Relaxed surfaces of Ni2TiGe (Fm-3m)

Miller indices refer to the conventional cell with roughly a = 5.9 Å. A slab's termination, or an adsorbate's site, needn't be the most stable one. Unless it was free, the lattice is the bulk crystal's, which may come from another functional.

A (110) slab (4 Ge, 8 Ni and 4 Ti atoms), relaxed in RPBE:
16
Lattice="4.1976 0 0 0 5.9363 0 0 0 20.9964" pbc="T T F"
Ti 0 0 7.281
Ge 0 2.968 7.302
Ni 2.099 1.461 7.487
Ni 2.099 4.476 7.487
Ni 0 1.413 9.353
Ni 0 4.524 9.353
Ge 2.099 0 9.512
Ti 2.099 2.968 9.471
Ti 0 0 11.526
Ge 0 2.968 11.485
Ni 2.099 1.556 11.644
Ni 2.099 4.381 11.644
Ni 0 1.508 13.51
Ni 0 4.429 13.51
Ge 2.099 0 13.695
Ti 2.099 2.968 13.716

A (110) slab with N added as an adsorbate (8 Ge, 1 N, 16 Ni and 8 Ti atoms), relaxed in RPBE with the first 16 atoms held:
33
Lattice="4.1976 5.9363 0 -4.1976 5.9363 0 0 0 20.9964" pbc="T T F"
Ti 0 0 6.031
Ti 0 5.936 6.031
Ge 0 2.968 6.052
Ge 0 8.904 6.052
Ni -2.099 4.476 6.237
Ni 2.099 4.476 6.237
Ni -2.099 7.397 6.237
Ni 2.099 7.397 6.237
Ni 0 1.413 8.103
Ni 0 4.524 8.103
Ni 0 7.349 8.103
Ni 0 10.46 8.103
Ti -2.099 2.968 8.221
Ti 2.099 2.968 8.221
Ge -2.099 5.936 8.262
Ge 2.099 5.936 8.262
Ge 0 2.977 10.113
Ge 0 8.897 10.245
Ti 0 0.005 10.263
Ni -2.105 4.42 10.301
Ni 2.105 4.42 10.301
Ti 0 5.914 10.456
Ni -2.121 7.588 10.466
Ni 2.121 7.588 10.466
Ni 0 1.392 12.235
Ni 0 10.404 12.228
Ni 0 7.647 12.314
Ge -2.16 6.012 12.423
Ge 2.16 6.012 12.423
Ti -1.827 3.207 12.532
Ti 1.827 3.207 12.532
Ni 0 5.123 12.856
N 0 3.219 13.19

A (110) slab (8 Ge, 16 Ni and 8 Ti atoms), relaxed in RPBE with the first 16 atoms held:
32
Lattice="4.1976 5.9363 0 -4.1976 5.9363 0 0 0 20.9964" pbc="T T F"
Ti 0 0 6.031
Ti 0 5.936 6.031
Ge 0 2.968 6.052
Ge 0 8.904 6.052
Ni -2.099 4.476 6.237
Ni 2.099 4.476 6.237
Ni -2.099 7.397 6.237
Ni 2.099 7.397 6.237
Ni 0 1.413 8.103
Ni 0 4.524 8.103
Ni 0 7.349 8.103
Ni 0 10.46 8.103
Ti -2.099 2.968 8.221
Ti 2.099 2.968 8.221
Ge -2.099 5.936 8.262
Ge 2.099 5.936 8.262
Ge 0 2.968 10.232
Ge 0 8.904 10.233
Ti 0 5.938 10.275
Ti 0 11.869 10.276
Ni -2.097 4.385 10.39
Ni 2.097 4.385 10.39
Ni -2.101 7.49 10.391
Ni 2.101 7.49 10.391
Ni 0 1.507 12.257
Ni 0 4.429 12.259
Ni 0 7.442 12.26
Ni 0 10.362 12.262
Ge -2.1 5.936 12.443
Ge 2.1 5.936 12.443
Ti -2.098 2.969 12.463
Ti 2.098 2.969 12.463
